Relaxed structures: amorphous As29Ag22Ge19Se30

A learned potential made each cell by melting and quenching, and DFT then relaxed it at 0 K.

A cell of the glass, with its volume free (Ag22As28Ge19Se30), relaxed in r2SCAN+rVV10:
99
Lattice="13.2831 0 0 0 13.2831 0 0 0 13.2831" pbc="T T T"
Ag 11.027 5.378 0.066
Se 2.003 5.764 0.087
Se 13.102 0.322 0.171
As 6.011 9.058 0.44
Ag 1.968 2.112 0.462
Ge 8.985 10.991 0.502
Ge 8.585 0.444 0.896
Ag 2.471 10.683 0.9
Se 3.303 13.192 1.179
As 9.27 4.377 1.661
Ag 0.148 8.942 1.727
As 10.231 2.106 1.904
As 0.496 6.408 1.857
Se 5.416 4.043 2.015
Se 11.182 10.738 1.985
Se 6.538 0.427 2.236
As 3.048 3.726 2.355
Ag 12.278 4.342 2.449
As 4.156 7.185 2.359
Se 7.996 7.491 2.829
As 3.333 9.455 3.137
Ge 2.574 0.183 3.394
As 2.333 5.905 3.521
As 0.103 13.214 3.53
As 5.513 10.505 3.821
As 0.246 2.432 3.862
As 9.178 5.583 3.904
Ge 5.919 7.219 4.113
Ag 9.041 9.604 4.081
Se 0.251 9.403 4.334
Ge 7.406 0.651 4.383
As 2.711 2.448 4.453
Se 11.434 6.287 4.491
Se 9.071 12.258 4.831
Ge 4.089 12.221 4.914
Ge 11.288 8.759 5.012
Se 8.371 2.685 5.064
Ag 10.554 1.106 5.276
Se 5.647 5.129 5.269
Ge 2.336 8.848 5.455
Se 5.455 0.73 5.807
As 5.59 9 5.767
Se 0.089 12.488 5.825
Se 12.448 2.691 5.978
Ag 3.352 6.368 6.148
Se 7.865 9.151 6.455
Se 2.99 11.294 6.91
Ag 10.815 12.055 7.001
As 9.258 5.529 7.145
Ge 0.536 1.094 7.314
As 6.873 4.845 7.374
As 11.287 9.52 7.444
Ag 7.884 11.621 7.361
Ag 7.485 2.189 7.551
Se 0.273 5.419 7.813
Ag 1.648 7.825 7.811
As 5.219 11.494 8.088
Ag 2.818 1.789 8.2
Se 3.515 4.346 8.341
As 9.958 3.554 8.432
Ag 9.712 7.716 8.351
Se 6.338 6.866 8.663
Ge 4.039 7.752 8.849
Se 12.211 0.155 8.88
Se 13.174 9.33 8.953
Se 8.346 0.249 9.058
Ag 9.531 10.343 9.265
Ag 1.154 11.522 9.305
Ge 12.001 4.507 9.407
Ge 4.376 0.165 9.46
Ge 5.091 2.911 9.717
Ge 1.67 4.923 9.764
As 4.878 9.85 9.883
Ge 9.136 5.786 10.063
Ge 7.32 9.793 10.429
As 0.312 3.084 10.648
Ge 6.577 0.213 10.744
Ag 8.677 3.269 10.677
Ag 10.361 0.945 10.789
Ag 0.746 0.542 10.92
Ag 6.294 5.419 10.897
Se 11.488 6.317 10.919
Se 2.908 12.427 11.029
Ag 11.374 9.027 11.113
As 4.022 6.964 11.217
As 1.586 6.902 11.269
Se 10.366 11.635 11.661
Se 3.779 2.963 11.837
As 7.433 7.892 12.149
Se 6.761 11.544 12.113
As 7.443 1.874 12.391
As 4.027 9.083 12.52
Se 0.478 9.844 12.527
Ag 8.162 5.268 12.817
Ge 5.826 3.737 12.907
As 11.351 1.939 12.969
As 13.2 3.67 13.039
Se 9.576 8.38 13.15
Ge 12.159 11.399 13.243

A cell of the glass, with its volume free (Ag22As30Ge19Se30), relaxed in r2SCAN+rVV10:
101
Lattice="13.3311 0 0 0 13.3311 0 0 0 13.3311" pbc="T T T"
Se 6.144 6.564 0.219
As 9.616 0.196 0.886
Ge 13.172 4.706 0.912
Se 4.273 3.67 0.962
As 7.64 8.268 1.022
Ge 8.464 3.794 1.157
As 10.783 10.202 1.344
As 12.935 7.203 1.486
Ge 8.51 11.394 1.456
As 2.087 6.926 1.566
Se 11.635 12.477 1.782
Se 0.974 10.295 1.997
As 11.742 2.987 2.059
Ag 1.18 12.939 2.058
Ge 6.232 3.446 2.233
Se 9.482 5.794 2.217
Se 3.9 13.039 2.205
Ag 2.772 2.158 2.512
As 4.376 9.518 2.57
As 9.167 1.859 2.656
Se 6.79 1.143 2.765
As 1.567 4.789 2.754
Se 0.123 1.863 3.345
As 6.574 8.522 3.271
Se 10.844 9.146 3.587
Ge 11.101 4.719 3.657
Se 2.888 7.92 3.657
As 7.589 10.709 3.698
As 13.087 6.171 3.852
As 3.935 11.526 4.076
Ag 7.81 6.413 4.328
Se 6.105 4.44 4.391
Ag 3.878 5.667 4.453
As 9.881 11.109 4.562
As 6.148 12.005 5.115
Ge 2.466 1.851 5.189
Ag 7.552 0.953 5.451
Se 10.279 0.799 5.795
Ag 12.604 2.041 5.829
Ge 10.044 4.696 5.975
Se 2.352 4.146 6.145
Se 9.582 7.021 6.278
Se 13.113 11.848 6.253
Ag 0.244 6.383 6.44
Se 5.226 8.724 6.408
Se 4.681 1.385 6.529
Se 1.571 8.608 6.503
As 8.055 3.264 6.763
Se 9.575 10.569 6.877
Ge 1.151 0.427 7.039
Se 12.145 4.305 7.204
Ag 7.134 7.131 7.186
Ge 3.541 7.137 7.279
Ge 5.003 10.891 7.483
Ag 7.482 12.039 7.548
Ge 10.941 12.604 7.511
As 6.226 4.718 7.694
Ge 3.996 3.405 7.781
Ge 0.297 10.015 7.911
Ge 3.461 12.954 7.897
As 9.457 2.655 8.7
Se 11.741 8.619 8.746
Ag 9.6 6.7 9.047
As 7.951 0.815 9.097
Se 0.266 1.252 9.113
Ag 12.654 6.103 9.089
Se 7.499 8.841 9.557
Se 3.747 7.607 9.718
Se 1.283 11.041 9.721
As 6.223 10.981 9.66
Ag 12.086 3.38 9.875
Ag 3.756 10.262 9.891
Ag 11.804 12.779 9.936
As 8.679 4.516 10.129
As 4.341 0.071 10.245
Ag 3.323 2.971 10.18
As 6.257 4.385 10.154
Ge 6.034 1.854 10.263
Ge 1.511 6.677 10.293
Ag 1.956 0.576 10.98
Ag 6.083 7.116 11.012
Ge 11.887 9.013 11.132
As 8.754 0.155 11.371
Ge 8.769 9.813 11.444
Se 2.493 4.927 11.732
Ag 11.769 5.588 11.682
As 10.884 11.18 11.727
As 10.696 1.675 11.764
Se 10.005 7.671 11.866
Ge 0.37 3.682 11.978
As 0.501 8.071 12.219
As 9.827 3.886 12.281
Se 6.806 1.271 12.553
Se 3.514 10.386 12.551
Ag 13.034 12.698 12.578
Ag 3.815 1.617 12.768
As 1.132 10.467 12.975
As 6.997 10.35 13.148
Se 1.072 1.532 13.195
Ag 5.193 12.47 13.194
Ag 3.994 7.948 13.28

A cell of the glass, with its volume free (Ag22As28Ge19Se30), relaxed in r2SCAN+rVV10:
99
Lattice="13.3298 0 0 0 13.3298 0 0 0 13.3298" pbc="T T T"
As 11.268 5.277 0.393
Ge 7.028 5.643 0.736
Ag 4.346 6.043 0.693
As 1.998 10.186 0.716
As 7.678 11.094 0.687
Ge 12.373 8.388 1.017
Se 8.472 7.755 1.191
Ag 2.85 12.605 1.275
Ge 12.439 13.097 1.274
Ge 0.801 3.437 1.424
As 1.716 5.859 1.377
Ge 4.391 10.035 1.363
As 6.744 13.078 1.631
Se 10.893 1.726 1.669
Ag 10.171 10.912 1.724
Se 7.981 3.827 2.146
Ge 10.62 7.051 2.142
Se 1.156 0.99 2.248
Se 4.891 7.929 2.458
As 0.517 9.502 2.541
Se 4.048 3.699 2.832
As 4.978 11.997 2.882
Ag 9.023 13.318 2.886
Ag 4.044 1.107 3.051
As 1.131 7.253 3.351
Ge 6.199 3.83 3.798
Se 11.087 11.982 3.921
Se 0.178 3.649 3.979
Ag 8.93 5.057 4.423
Ge 3.371 7.837 4.375
Se 2.844 10.278 4.426
As 0.281 1.284 4.549
Se 10.339 7.318 4.517
Se 6.415 6.001 4.772
Ag 2.569 4.548 4.882
Se 6.643 9.333 4.983
As 8.773 1.542 5.1
Ag 11.629 5.037 5.167
As 6.328 1.841 5.307
As 2.716 0.996 5.395
Ag 12.889 7.713 5.451
As 9.738 11.225 5.76
As 6.138 11.46 5.886
As 9.221 3.528 6.458
Ge 3.832 10.854 6.497
Ag 3.405 6.604 6.646
Se 0.216 10.061 6.568
Ag 8.377 8.614 6.732
Se 3.185 2.848 6.837
Se 0.725 5.716 6.91
As 8.852 13.194 7.006
Ge 5.72 5.411 7.079
Se 12.38 2.333 7.167
As 6.906 3.25 7.241
As 2.493 12.79 7.41
Ge 11.378 10.551 7.494
Ag 11.58 6.538 7.72
As 3.737 8.839 7.892
As 7.223 11.016 8.055
Ge 10.787 0.86 8.199
Se 7.559 6.451 8.284
Se 4.545 0.386 8.427
Se 10.342 8.656 8.455
Ge 1.5 9.465 8.618
Ag 1.32 2.369 8.656
Ge 11.408 4.137 8.747
Ag 6.216 8.648 8.882
Se 12.032 12.305 9.014
Ag 3.936 5.327 9.156
Ge 1.453 5.781 9.264
Ag 7.372 2.491 9.659
As 5.661 11.954 9.727
Se 10.13 2.319 10.001
Se 0.334 7.901 10.006
Se 1.873 11.318 10.062
Se 0.05 4.042 10.309
Ge 3.127 1.627 10.374
Ag 4.127 9.926 10.431
As 4.987 3.385 10.458
Ag 6.273 6.281 10.558
As 7.149 0.196 10.873
Se 7.981 9.556 11.086
Ge 10.178 5.853 11.441
Ag 11.073 12.472 11.507
Se 4.509 7.698 11.809
Ge 8.723 11.866 11.936
Se 8.029 4.802 11.97
Ag 1.945 8.564 12.03
Ag 0.23 10.898 12.059
Se 3.844 13.169 12.234
Ge 9.636 8.203 12.287
Se 13.205 0.348 12.351
Se 2.41 3.139 12.705
Ag 5.983 9.617 12.81
As 5.806 0.967 12.864
As 4.726 3.544 12.907
As 11.251 9.939 12.896
As 0.016 6.506 13.074
As 12.08 2.891 13.305

A cell of the glass, with its volume free (Ag22As30Ge19Se30), relaxed in r2SCAN+rVV10:
101
Lattice="13.3659 0 0 0 13.3659 0 0 0 13.3659" pbc="T T T"
Se 6.841 1.746 0.107
As 0.882 1.757 0.337
As 3.792 4.311 0.471
Ge 6.066 12.961 0.843
Se 0.357 7.561 0.956
As 4.125 8.186 1.086
Ag 1.228 9.999 1.103
Ag 9.964 8.002 1.334
As 10.492 5.379 1.414
As 12.77 11.804 1.556
Se 3.838 12.862 1.689
As 12.593 4 1.793
Ge 7.453 7.271 1.753
Se 9.799 0.996 1.92
Ge 5.453 2.939 1.938
As 3.839 6.003 2.268
As 0.461 0.509 2.425
Se 6.91 4.954 2.543
As 8.794 10.449 2.48
Ge 1.492 6.57 2.796
Se 5.716 8.795 2.824
Ge 11.806 1.9 2.864
As 7.125 12.25 2.971
Ge 9.15 4.105 3.167
Se 11.681 8.813 3.235
As 11.08 11.203 3.312
Ge 2.347 10.145 3.494
Ag 4.739 11.311 3.722
As 13.188 5.137 3.9
As 8.769 0.332 4.108
As 3.668 3.6 4.369
Se 1.752 8.081 4.667
Se 8.366 9.665 4.742
Se 7.252 1.942 4.877
Ge 10.181 8.127 5.023
Se 1.175 11.621 5.01
As 3.773 1.209 5.076
As 9.819 5.652 5.086
Se 11.449 1.845 5.207
As 1.167 1.299 5.311
As 1.386 3.772 5.301
Ag 11.389 12.509 5.46
Se 6.276 6.465 5.737
Ag 3.405 11.726 6.243
Ge 4.203 5.235 6.257
Se 5.787 10.878 6.257
Ag 11.626 4.3 6.444
As 8.04 5.093 6.67
Ag 0.025 10.308 6.849
Ag 2.396 6.778 6.989
As 11.446 8.732 7.01
Ge 7.694 12.234 6.998
Ag 8.543 2.397 7.105
Ge 4.624 1.691 7.349
Ag 6.467 8.499 7.394
Ag 0.321 1.188 7.794
Ag 0.98 4.375 7.791
Ge 12.011 6.457 7.784
Se 3.528 8.982 8.038
As 11.33 12.185 7.954
Se 5.036 3.882 8.099
Ge 10.019 0.838 8.625
As 8.102 6.564 8.624
Se 6.217 0.318 8.655
As 2.703 1.189 8.74
Se 11.597 2.685 8.687
Se 8.014 10.342 8.706
Ge 10.43 10.041 8.848
Se 2.912 12.194 8.894
Se 0.701 6.934 9.033
Ge 1.316 9.376 9.075
Ag 0.186 12.038 9.249
Ge 7.669 2.183 9.566
Se 10.323 6.193 9.59
As 1.027 3.416 10.279
Ag 7.183 4.836 10.297
Ge 4.566 8.656 10.352
Ge 0.03 1.099 10.584
Ag 4.896 12.085 10.591
Se 3.831 6.173 10.662
Se 9.147 0.672 10.886
As 3.179 2.189 10.956
Ag 8.122 11.613 11.021
Ag 11.132 3.977 11.08
Ge 11.429 9.157 11.065
Ag 5.711 2.624 11.337
Ag 12.583 6.954 11.438
Se 2.372 9.351 11.456
Se 12.847 11.093 11.69
As 2.021 0.313 12.045
Se 0.183 4.627 12.129
Ag 9.02 6.896 12.084
As 5.439 5.354 12.273
Ag 1.971 6.739 12.432
Se 9.464 9.421 12.407
Se 6.126 11.18 12.641
As 11.999 1.449 12.658
Se 9.256 4.462 12.884
Ag 3.213 11.388 12.89
As 6.097 7.572 13.03
As 11.315 12.437 13.024

A cell of the glass, with its volume free (Ag22As28Ge19Se30), relaxed in r2SCAN+rVV10:
99
Lattice="13.3682 0 0 0 13.3682 0 0 0 13.3682" pbc="T T T"
Se 9.756 1.024 0.196
Se 6.277 5.42 0.25
As 6.732 10.72 0.211
As 9.115 7.303 0.467
Ag 12.668 4.46 0.66
Ge 1.249 2.705 0.84
Ge 3.725 5.676 0.775
Se 0.635 6.698 0.904
Ge 2.75 11.551 0.957
Ag 11.545 7.351 1.126
As 8.992 10.776 1.187
Ge 8.669 4.927 1.294
As 2.447 0.869 1.895
As 5.229 11.809 1.878
Ge 4.452 2.384 1.955
Ag 6.445 0.689 2.346
Se 11.918 11.925 2.301
Ge 8.577 8.63 2.402
Se 6.048 8.272 2.615
Se 11.157 3.32 2.67
Se 1.839 10.222 2.742
As 8.441 12.32 3.043
Se 3.72 4.59 3.106
Ag 12.023 5.653 3.419
Ge 0.502 11.889 3.704
Se 8.41 5.723 3.761
Se 11.951 8.208 3.846
As 5.463 10.262 3.848
Ag 6.162 4.397 3.98
As 10.66 13.008 4.022
As 1.469 0.715 4.093
Ag 12.639 1.868 4.154
Se 7.857 2.185 4.176
Ge 9.639 3.783 4.472
Ag 4.95 6.903 4.632
Ag 9.618 9.061 4.643
Se 1.992 7.429 4.763
As 7.674 10.805 4.834
Se 4.676 1.794 5.352
Ag 2.758 5.065 5.659
As 10.871 11.16 5.686
Ge 13.327 8.233 5.869
Ag 3.4 9.206 5.901
As 13.336 11.019 5.948
Se 12.596 4.952 6.14
Ag 2.945 13.293 6.082
Ge 6.886 1.301 6.291
As 10.647 3.609 6.71
Ag 11.452 1.16 6.789
Se 9.537 7.585 6.939
Ag 7.508 12.308 6.908
Se 5.846 6.653 7.032
As 0.442 13.233 6.98
Ge 4.576 3.615 7.071
Ge 1.159 3.702 7.101
Se 4.194 11.295 7.124
As 7.352 8.518 7.346
Se 10.126 12.348 7.591
Se 7.027 3.28 7.719
Ag 9.099 5.125 8.092
Ag 12.862 7.296 8.192
Ag 3.864 7.635 8.41
Ag 10.721 9.305 8.571
Ag 13.163 2.245 8.735
Se 1.755 5.64 8.667
Se 3.581 2.04 8.958
As 1.887 9.27 9.119
As 3.059 11.409 9.238
As 0.809 12.686 9.263
As 12.977 10.438 9.35
As 7.033 12.899 9.516
As 8.79 1.293 9.77
Ge 7.603 8.215 9.767
As 12.071 4.624 9.988
Ge 5.449 1.285 10.186
Se 8.485 6.072 10.479
Se 8.991 9.954 10.528
Se 5.4 8.227 10.644
As 1.077 4.62 10.732
Se 11.86 7.096 10.692
Ge 11.904 1.555 10.848
Ag 1.803 1.978 10.89
Ge 6.19 5.25 11.064
As 7.26 2.698 11.18
Ag 4.64 10.795 11.244
As 10.094 13.282 11.445
Ge 1.571 8.95 11.545
Ge 0.606 6.764 11.901
As 12.878 10.327 11.914
Se 11.105 3.622 11.971
Se 4.498 0.076 12.055
Ge 6.892 12.672 12.08
As 1.21 12.065 12.319
Ag 10.571 9.051 12.452
Se 0.116 0.892 12.692
Se 3.458 3.321 13.102
Ag 6.488 8.104 13.135
Se 3.318 9.326 13.1
As 7.428 1.415 13.319

A cell of the glass, with its volume free (Ag22As30Ge19Se30), relaxed in r2SCAN+rVV10:
101
Lattice="13.339 0 0 0 13.339 0 0 0 13.339" pbc="T T T"
As 8.307 2.233 0.015
As 3.459 4.266 0.126
Ag 11.008 8.54 0.132
Se 11.968 3.776 0.213
Se 9.58 6.136 0.39
Se 1.917 0.334 0.457
Ag 5.929 3.073 0.728
As 3.175 6.747 0.697
Ge 9.097 13.334 0.713
As 11.573 0.371 0.966
Se 3.348 10.144 1.283
Se 11.977 11.354 1.276
Ge 3.595 2 1.499
As 7.2 10.45 1.483
Ge 7.842 7.005 1.841
As 10.194 4.193 1.928
Ag 5.64 0.505 1.998
Ag 0.074 2.395 1.986
Ge 5.277 7.302 2.021
As 13.267 6.065 2.252
Ge 2.18 12.079 2.341
Se 8.914 9.04 2.481
As 7.828 12.555 2.622
As 5.198 9.678 2.826
As 2.338 6.54 3.028
As 6.251 4.085 3.108
Se 12.756 8.213 3.116
Se 2.309 2.751 3.324
Ge 13.273 11.391 3.42
As 12.072 4.393 3.654
Se 8.14 5.504 3.701
Ag 1.944 9.076 3.719
Se 4.061 12.646 3.736
Se 12.555 0.442 3.932
As 4.604 5.784 3.93
Ag 9.968 12.973 4.161
Se 9.05 2.133 4.283
As 6.692 2.429 4.884
Ag 10.989 8.058 5.102
Ge 3.735 1.305 5.219
As 10.39 10.669 5.318
As 10.789 5.457 5.51
Se 6.753 8.026 5.568
As 6.631 11.902 5.554
Se 3.206 9.572 6.042
Ge 12.997 0.149 6.266
Ge 9.535 3.304 6.412
Se 1.367 4.732 6.411
Ag 5.078 6.129 6.515
Ge 5.6 9.865 6.458
Ag 7.166 4.38 6.585
Ag 2.438 7.138 6.657
As 12.436 11.095 6.672
As 8.845 11.928 6.739
Se 1.967 0.282 6.831
Ag 8.847 8.453 6.975
Ge 12.663 5.589 7.13
Se 5.386 13.263 7.08
Se 11.979 2.09 7.207
Se 13.111 7.964 7.233
As 4.385 3.711 7.503
Ag 1.976 11.097 7.767
Ag 1.924 2.687 8.123
Ge 10.968 8.609 8.324
Ag 10.024 1.21 8.645
As 6.37 2.583 8.57
As 7.712 6.044 8.55
As 6.312 9.98 8.831
Ag 8.793 10.549 8.977
As 11.499 11.006 8.952
As 3.665 7.123 9.109
Ge 6.037 7.632 9.346
Ge 12.188 5.318 9.626
Ag 5.668 12.393 9.6
Ag 12.655 2.009 9.738
Ge 4.303 4.818 9.663
As 8.312 13.227 9.906
Se 3.554 10.636 9.972
Se 0.426 10.964 9.981
Se 10.287 3.822 10.122
As 6.779 4.442 10.214
Se 5.018 1.657 10.416
Se 11.183 7.367 10.466
Se 1.68 1.863 10.668
As 0.723 8.445 10.684
Ag 8.771 6.771 11.101
As 3.196 8.504 11.139
Ge 2.509 4.01 11.165
Se 0.638 5.535 11.265
Ge 6.987 0.968 11.634
Se 9.537 10.037 11.609
As 11.736 0.308 11.805
Se 6.442 7.717 11.77
Ge 9.598 12.398 11.804
Ag 3.189 12.417 11.867
Ge 10.496 2.48 12.126
Ag 6.899 10.373 12.051
Ag 5.599 5.324 12.442
Ag 0.615 11.376 12.708
Se 5.753 12.607 12.808
Se 0.303 8.676 13.022
